Relaxed structures: amorphous Si45Al32P23 oxide

A learned potential made each cell by melting and quenching, and DFT then relaxed it at 0 K.

A cell of the glass, with its volume free (Al10O65P8Si15), relaxed in r2SCAN+rVV10:
98
Lattice="11.1623 0 0 0 11.1623 0 0 0 11.1623" pbc="T T T"
Al 1.022 5.961 0.206
O 6.082 2.183 0.396
O 9.083 4.728 0.694
O 6.238 4.756 0.813
O 2.034 4.669 0.884
O 9.599 1.619 1.048
O 10.932 6.785 1.378
Si 5.785 3.336 1.473
Al 1.709 10.387 1.467
O 4.118 3.506 1.716
O 1.251 8.693 1.723
O 0.342 0.086 1.929
P 2.933 4.43 2.067
Al 9.651 5.556 2.083
P 11.155 8.084 2.288
O 9.926 8.953 2.254
Si 10.298 1.001 2.389
O 3.421 5.791 2.55
O 2.951 10.614 2.684
O 6.086 6.651 2.942
O 6.408 3.068 2.957
O 10.83 4.73 2.983
O 8.544 6.502 3.029
O 2.116 3.669 3.135
O 7.462 8.757 3.143
O 9.127 0.256 3.182
O 10.987 2.158 3.297
Al 4.43 6.97 3.33
O 4.392 8.706 3.275
P 7.342 7.289 3.533
Al 8.875 9.759 3.49
Si 0.501 3.558 3.639
O 0.15 7.6 3.715
P 3.426 9.752 3.841
Si 6.409 3.509 4.521
O 2.313 8.957 4.526
O 4.947 4.314 4.639
O 7.601 4.483 4.926
O 4.082 10.674 4.882
O 4.04 6.587 5.015
O 7.228 7.235 5.064
O 0.626 3.714 5.231
Al 1.108 7.862 5.152
O 9.026 9.667 5.244
O 6.287 2.335 5.674
P 4.448 5.303 5.714
O 1.316 6.267 5.688
Si 0.378 5.044 6.14
O 8.393 0.983 6.175
O 10.007 5.412 6.198
Al 3.475 0.039 6.446
O 3.31 4.572 6.418
Al 8.438 4.832 6.438
O 1.734 10.987 6.357
O 0.504 8.79 6.526
Si 9.009 10.682 6.457
Al 6.524 7.117 6.637
O 5.528 5.641 6.714
Si 7.41 2.067 6.844
O 10.542 10.974 6.995
O 3.535 1.706 7.107
P 0.691 10.178 7.084
O 8.132 3.382 7.321
O 7.835 6.284 7.509
O 5.854 8.398 7.477
O 0.964 4.61 7.614
O 4.089 10.302 7.746
O 8.193 10.228 7.795
Si 2.523 4.799 7.857
O 6.798 1.365 8.319
O 3.029 6.191 8.439
Si 5.039 9.291 8.527
P 3.233 2.01 8.567
O 1.054 10.062 8.586
O 3.025 3.529 8.766
O 1.92 1.336 8.997
P 8.252 6.501 9.049
Si 7.412 11.016 8.952
O 8.942 5.143 9.245
O 8.989 7.727 9.3
O 6.13 10.176 9.418
O 4.338 1.603 9.505
O 5.947 3.991 9.452
O 4.149 8.368 9.518
Si 1.208 0.054 9.766
Al 5.907 2.312 9.823
Si 3.418 6.968 9.835
O 6.919 6.414 9.878
O 9.562 2.826 9.974
O 10.891 0.543 10.119
O 8.303 0.457 10.153
Si 9.761 4.372 10.442
O 0.08 4.943 10.38
Si 5.902 5.249 10.454
Si 9.596 1.354 10.637
O 4.474 5.983 10.577
O 2.09 7.12 10.702
O 2.081 10.693 10.968

A cell of the glass, with its volume free (Al11O64P7Si15), relaxed in r2SCAN+rVV10:
97
Lattice="11.1351 0 0 0 11.1351 0 0 0 11.1351" pbc="T T T"
O 10.114 6.859 0.306
Al 9.972 10.738 0.419
O 4.724 10.214 0.479
O 7.475 1.32 0.638
O 1.185 1.967 0.655
O 7.709 7.708 0.968
Al 2.854 2.689 1.21
O 10.453 3.655 1.513
Si 9.022 6.93 1.539
O 10.853 9.746 1.537
O 9.907 1.051 1.629
Si 11.091 2.198 1.765
O 3.81 1.499 1.937
Al 4.165 10.995 1.924
O 8.626 5.499 2.109
Al 8.194 1.428 2.213
O 2.655 4.107 2.265
O 2.64 10.218 2.438
Si 9.316 4.15 2.625
O 9.789 7.657 2.745
O 8.192 3.034 2.778
Si 10.782 8.902 2.866
O 5.304 10.468 3.125
O 0.66 2.23 3.21
O 4.178 5.836 3.212
O 1.199 8.323 3.19
O 7.615 0.231 3.333
P 3.463 4.488 3.489
P 2.419 9.187 3.497
O 3.625 8.287 3.595
O 4.539 3.436 3.75
O 10.222 4.258 3.988
O 6.11 7.421 4.142
P 6.354 10.978 4.108
Si 4.573 7.084 4.207
O 10.424 9.639 4.252
Si 10.972 2.893 4.516
O 2.794 1.132 4.749
O 2.602 4.676 4.724
O 5.76 1.078 4.809
O 9.852 1.787 4.82
Al 4.334 2.031 4.761
O 2.185 9.854 4.905
O 6.669 9.93 5.139
Al 6.995 8.213 5.445
O 8.703 7.974 5.492
P 2.137 0.129 5.69
O 4.021 6.89 5.713
Si 9.784 9.115 5.671
O 0.803 3.092 5.77
O 0.71 0.364 6.103
Al 9.998 0.784 6.186
Al 2.29 3.822 6.25
O 4.056 2.953 6.305
O 9.281 10.4 6.437
O 11.077 8.591 6.578
O 6.233 7.692 6.916
O 3.058 11.099 6.884
O 6.707 2.852 6.966
O 5.436 5.153 6.99
Si 4.983 6.723 7.036
O 8.9 1.582 7.325
Si 5.242 3.597 7.274
O 1.247 6.897 7.638
O 2.181 4.399 7.824
P 7.937 2.569 7.89
P 0.654 8.252 7.879
O 8.702 3.863 8.159
O 4.091 7.03 8.345
O 1.621 9.329 8.287
Al 2.712 10.679 8.559
Al 1.321 5.519 8.747
O 4.87 3.305 8.78
O 10.803 8.143 9.09
O 7.34 1.985 9.198
O 4.2 9.995 9.209
O 10.593 5.535 9.279
O 2.08 0.899 9.422
O 0.146 2.896 9.521
Al 9.848 3.882 9.537
O 8.408 7.449 9.606
Si 9.944 6.969 9.843
Si 3.725 6.626 9.87
Si 0.782 1.535 10.11
O 2.202 6.202 10.077
O 6.259 8.912 10.141
O 10.811 0.4 10.293
Si 4.727 3.87 10.292
O 4.772 5.497 10.343
P 4.795 9.311 10.421
Si 7.767 8.535 10.689
Si 7.404 2.57 10.778
O 8.682 3.546 10.764
O 4.023 8.011 10.751
O 3.359 3.309 10.852
O 8.65 9.837 10.895
O 6.042 3.378 11.081

A cell of the glass, with its volume free (Al10O65P8Si15), relaxed in r2SCAN+rVV10:
98
Lattice="10.7869 0 0 0 10.7869 0 0 0 10.7869" pbc="T T T"
O 5.162 1.739 0.148
O 2.249 2.12 0.241
O 3.509 10.118 0.203
O 1.165 8.505 0.319
O 9.907 10.643 0.295
Si 1.616 3.568 0.387
Si 6.941 5.124 0.541
O 7.075 6.765 0.529
Al 3.687 1.079 0.601
O 3.851 7.255 0.625
O 0.095 3.998 0.795
Si 3.996 5.659 1.007
Si 4.011 8.83 1.024
O 5.453 4.906 1.168
O 8.212 4.446 1.339
O 2.728 4.488 1.252
O 5.555 8.906 1.475
Si 6.856 7.933 1.657
Al 1.326 9.519 1.681
Si 9.758 4.735 1.757
O 9.8 6.374 1.791
O 8.096 8.876 1.809
Al 9.259 10.126 1.776
O 1.194 0.414 2.121
O 2.931 8.879 2.304
O 3.572 1.042 2.408
O 10.584 8.993 2.483
O 8.943 0.744 2.822
O 1.796 2.77 2.835
O 3.721 5.871 2.765
Si 10.541 7.379 2.832
P 2.169 1.275 2.928
O 1.249 6.846 2.86
O 6.543 7.077 3.044
Al 2.945 4.218 3.188
O 10.16 4.205 3.253
Al 2.805 7.373 3.286
O 4.181 3.217 4.096
P 8.673 0.666 4.328
O 9.936 7.25 4.339
O 2.022 0.891 4.401
O 4.268 7.718 4.403
Si 0.364 4.148 4.535
O 1.838 4.719 4.476
Si 5.914 7.3 4.484
O 7.545 10.487 4.537
O 2.184 8.66 4.751
O 9.971 0.123 4.974
O 5.54 1.212 5.005
O 8.363 2.019 4.984
O 7.781 4.53 5.229
O 5.676 5.829 5.209
P 4.742 2.433 5.251
Al 0.585 1.045 5.362
O 0.029 2.753 5.371
O 6.437 8.417 5.421
P 3.497 8.679 5.464
Al 6.149 10.21 5.574
O 10.248 5.007 5.681
O 4.292 9.912 5.701
Si 10.275 6.663 5.784
Al 9.026 3.377 5.918
P 6.5 4.786 5.949
O 5.649 3.495 6.056
O 3.657 2.156 6.344
O 0.965 6.928 6.409
O 9.19 7.256 6.785
O 3.422 7.832 6.771
O 1.079 0.524 6.905
O 6.756 10.265 7.195
O 6.679 5.244 7.402
Si 2.196 6.953 7.415
O 8.623 3.553 7.618
O 2.802 5.455 7.699
Si 3.989 1.954 7.962
O 5.447 1.508 8.264
P 1.253 0.618 8.391
Si 8.949 7.405 8.381
O 8.887 10.474 8.447
O 3.825 3.465 8.535
Si 7.838 4.638 8.504
P 7.474 9.887 8.456
O 2.716 1.126 8.59
O 7.615 8.317 8.55
O 8.784 5.897 8.912
O 1.878 7.509 8.858
O 1.253 9.982 8.929
P 3.071 4.676 9.013
O 0.193 1.456 9.055
O 10.172 8.08 9.148
O 1.718 4.286 9.632
Si 0.852 8.539 9.581
O 6.671 10.306 9.673
Al 9.38 0.833 9.767
Al 6.377 1.324 9.816
O 6.95 4.447 9.836
O 8.019 1.861 9.918
O 3.921 5.402 9.999

A cell of the glass, with its volume free (Al12O68P8Si15), relaxed in r2SCAN+rVV10:
103
Lattice="11.3602 0 0 0 11.3602 0 0 0 11.3602" pbc="T T T"
Si 10.968 4.973 0.292
O 10.144 6.312 0.292
O 5.917 1.543 0.459
Si 4.489 2.231 0.537
O 2.734 5.827 0.583
O 9.201 8.851 0.552
Si 6.129 8.055 0.697
O 10.174 11.115 0.741
O 4.823 7.147 1.015
O 3.323 1.353 1.223
O 4.687 3.67 1.401
P 9.747 9.872 1.529
P 3.486 6.582 1.559
O 0.085 4.673 1.81
O 6.651 8.637 2.073
O 3.257 10.186 2.149
O 2.736 7.676 2.319
O 10.944 9.357 2.295
Si 3.5 0.389 2.54
O 8.628 10.258 2.49
P 4.552 4.189 2.827
O 3.985 5.642 2.787
O 5.022 0.65 2.956
O 9.86 3.074 2.963
P 11.162 3.836 3.109
O 0.993 2.932 3.22
Si 2.886 9.052 3.245
Si 7.472 9.35 3.28
O 7.365 1.583 3.45
O 6.014 4.416 3.352
O 2.522 0.774 3.727
O 3.724 3.341 3.711
Si 11.259 9.066 3.938
Si 6.211 0.651 4.04
O 1.49 9.327 3.985
O 11.001 7.506 4.107
O 6.669 10.44 4.097
Al 8.749 2.318 4.165
O 8.127 8.213 4.166
Al 2.26 2.369 4.277
O 11.088 4.781 4.296
O 4.011 8.831 4.342
O 7.99 3.84 4.8
P 6.662 4.531 4.838
O 10.364 10.012 4.818
O 6.864 5.999 5.139
Al 11.111 6.243 5.228
O 9.476 1.335 5.319
O 5.661 1.104 5.492
Al 8.144 7.157 5.503
O 5.608 3.933 5.73
O 2.062 2.756 5.893
Al 4.061 9.116 6.036
Al 9.703 11.147 5.977
O 1.219 6.383 6.203
O 9.614 6.422 6.225
O 5.778 9.271 6.385
Al 5.645 2.389 6.609
O 8.065 10.472 6.613
O 3.229 10.438 6.762
O 3.311 5.201 6.873
O 3.284 7.697 6.855
P 2.481 6.456 7.048
O 7.788 8.025 7.013
P 7.104 9.428 7.098
Al 2.715 3.557 7.191
O 10.751 11.061 7.353
O 7.089 2.616 7.51
O 4.202 2.638 7.739
O 10.829 8.412 7.807
Al 9.881 7.013 7.927
Si 11.207 9.886 8.315
Si 2.879 10.495 8.317
O 1.488 3.961 8.44
O 10.965 5.699 8.483
Si 7.722 3.517 8.613
O 9.377 3.559 8.59
O 1.979 6.403 8.605
O 6.738 9.694 8.596
O 1.429 9.919 8.693
O 2.976 0.648 8.93
O 7.014 4.901 8.938
P 0.938 5.255 9.008
Si 4.199 1.673 9.11
O 5.605 7.424 9.092
O 4.023 9.603 9.097
O 5.63 0.955 9.173
O 8.726 7.081 9.313
Si 5.455 8.994 9.412
Al 7.013 6.523 9.465
O 10.388 10.071 9.739
O 10.273 1.361 10.038
Si 9.548 2.777 10.011
O 7.847 2.595 10.088
Al 6.828 1.09 10.438
O 3.974 2.645 10.401
O 0.829 5.092 10.531
O 8.096 11.299 10.524
Si 9.686 11.277 10.505
Al 8.993 7.379 11.05
O 5.778 9.224 11.002
O 10.091 3.696 11.19
O 7.215 7.028 11.299

A cell of the glass, with its volume free (Al10O65P8Si15), relaxed in r2SCAN+rVV10:
98
Lattice="10.837 0 0 0 10.837 0 0 0 10.837" pbc="T T T"
O 4.615 2.124 0.208
Si 8.81 6.637 0.168
P 10.436 3.994 0.259
O 2.627 0.358 0.422
O 4.659 7.494 0.431
O 9.491 2.853 0.664
O 7.269 6.486 0.734
Si 7.859 3.055 0.994
O 2.438 8.519 1.085
O 9.667 7.464 1.275
O 7.464 1.529 1.367
O 0.42 4.397 1.459
Al 3.394 1.903 1.587
O 5.218 5.209 1.794
Al 2.209 10.141 1.847
O 0.422 9.889 1.921
O 3.206 3.687 2.006
O 7.719 4.098 2.202
Al 6.888 5.643 2.336
O 1.877 1.242 2.518
Si 7.528 0.552 2.605
P 4.105 4.704 2.647
O 8.943 10.579 2.584
O 4.605 1.467 2.75
O 6.325 10.352 2.712
O 1.043 7.061 2.795
Si 10.266 7.182 2.758
O 3.579 9.923 2.913
P 10.286 10.021 3.06
Al 10.691 4.357 3.193
O 9.656 5.803 3.29
O 3.361 5.889 3.299
Si 4.838 10.822 3.301
O 10.519 2.648 3.458
O 9.974 8.612 3.633
Si 0.872 1.621 3.748
O 4.885 3.983 3.845
O 6.873 6.493 3.812
O 7.606 1.586 3.9
Si 1.857 6.233 3.934
O 0.05 0.154 4.098
O 1.185 4.822 4.219
O 5.151 0.037 4.9
O 1.749 2.104 5.001
P 7.586 2.317 5.213
O 8.34 3.653 5.195
O 1.908 7.162 5.231
P 5.12 3.92 5.373
O 6.076 2.669 5.512
Al 6.968 6.59 5.525
O 3.392 9.172 5.694
O 5.712 5.172 5.907
O 3.83 3.48 6.008
Si 4.229 10.467 6.15
Si 2.105 8.399 6.244
O 8.141 1.448 6.292
Si 2.616 2.337 6.331
O 8.486 5.988 6.267
O 0.974 9.558 6.309
O 6.588 8.005 6.466
O 3.339 0.921 6.589
Si 8.608 4.486 6.699
O 10.835 1.099 7.11
O 9.961 3.661 7.288
O 5.057 9.965 7.412
Al 9.37 1.881 7.503
O 1.907 3.055 7.549
Si 0.424 10.454 7.553
O 7.544 3.893 7.707
O 2.238 7.803 7.726
Si 6.268 8.933 7.728
O 7.414 10.156 8.013
O 9.956 9.728 8.081
Al 0.679 4.047 8.212
O 0.817 5.733 8.377
O 5.427 2.62 8.69
O 1.553 10.645 8.754
O 8.52 1.36 8.949
Si 1.41 7.099 8.937
Al 6.452 4.047 9.049
O 3.972 0.743 9.12
O 6.1 8.274 9.152
P 7.735 0.102 9.291
O 5.709 5.532 9.283
Al 9.658 8.807 9.475
O 8.658 7.399 9.632
P 5.097 1.587 9.726
O 0.397 8.072 9.7
Si 2.806 10.634 9.732
O 3.47 9.147 9.8
O 6.336 0.579 9.928
O 0.394 3.527 9.899
O 2.607 6.814 10.076
Al 5.976 6.917 10.205
O 8.486 10.061 10.277
O 7.172 3.489 10.498
O 9.532 5.194 10.684
P 3.303 7.977 10.832

A cell of the glass, with its volume free (Al11O64P7Si15), relaxed in r2SCAN+rVV10:
97
Lattice="11.2313 0 0 0 11.2313 0 0 0 11.2313" pbc="T T T"
P 8.249 8.58 0.013
O 5.001 10.914 0.016
O 10.663 3.88 0.079
Al 3.617 2.955 0.252
O 1.858 3.158 0.391
O 4.69 4.303 0.399
O 9.603 8.134 0.447
Al 0.093 8.338 0.358
P 6.11 4.765 0.709
O 0.935 6.898 0.83
O 11.194 1.602 0.917
Al 5.934 7.849 1.042
O 7.332 9.004 1.148
O 3.089 10.06 1.12
O 8.964 5.409 1.189
O 6.03 6.137 1.342
O 0.443 9.65 1.435
P 9.983 4.419 1.452
Al 4.358 0.118 1.589
O 4.102 1.866 1.604
O 6.725 3.826 1.776
O 9.525 3.09 2.175
Si 1.026 6.116 2.222
Si 1.787 10.007 2.152
O 11.219 4.827 2.254
Si 10.573 1.841 2.451
O 2.448 5.522 2.608
O 5.262 8.29 2.624
O 1.85 0.289 2.71
O 9.991 0.52 3.095
O 4.601 0.035 3.35
Al 4.505 2.067 3.434
O 0.551 2.405 3.379
Si 6.366 3.746 3.387
O 0.356 7.03 3.395
O 2.127 8.98 3.357
O 4.727 4.059 3.488
O 6.247 2.197 3.743
Si 1.645 1.344 3.941
Al 3.443 5.206 3.973
P 5.246 7.805 4.048
O 7.344 4.728 4.22
Si 0.921 8.275 4.217
O 3.022 2.004 4.341
O 4.213 6.755 4.341
O 6.629 7.229 4.477
O 10.989 9.312 4.602
Al 10.482 10.956 4.563
O 5.045 9.041 4.922
Si 4.593 10.629 4.911
O 0.832 0.492 5.12
Si 7.128 5.901 5.331
O 2.651 4.595 5.371
O 1.635 7.704 5.574
O 3.17 10.607 5.627
O 5.673 0.223 5.715
O 9.406 0.165 5.834
O 8.453 6.38 6.106
O 5.94 5.338 6.273
Al 1.794 11.033 6.541
Si 2.707 4.198 6.903
Si 1.017 7.811 7.035
O 10.805 7.125 7.103
Al 6.367 0.462 7.25
P 9.235 0.914 7.151
O 7.827 1.479 7.205
O 3.641 2.809 7.211
O 10.272 1.985 7.369
Si 9.219 6.945 7.445
O 1.169 9.515 7.462
O 1.301 3.836 7.568
O 3.652 5.323 7.661
O 1.661 0.933 7.763
Si 5.265 5.264 7.759
O 8.752 8.458 7.821
Al 0.668 2.282 8.042
O 6.865 10.254 8.06
O 5.241 1.256 8.313
O 1.944 7.482 8.336
O 9.39 11.043 8.262
O 5.563 3.734 8.402
P 4.532 2.565 8.451
Si 8.303 9.816 8.542
O 8.885 5.974 8.674
O 6.011 6.299 8.681
Si 1.732 8.97 9.031
Al 7.437 6.002 9.619
O 3.055 9.696 9.615
O 0.395 2.228 9.787
O 3.759 2.566 9.764
O 0.52 8.947 10.027
O 8.404 9.694 10.182
O 7.424 7.438 10.632
O 6.979 4.694 10.704
Si 4.026 9.662 10.924
O 4.698 8.251 11.129
P 0.478 2.705 11.183
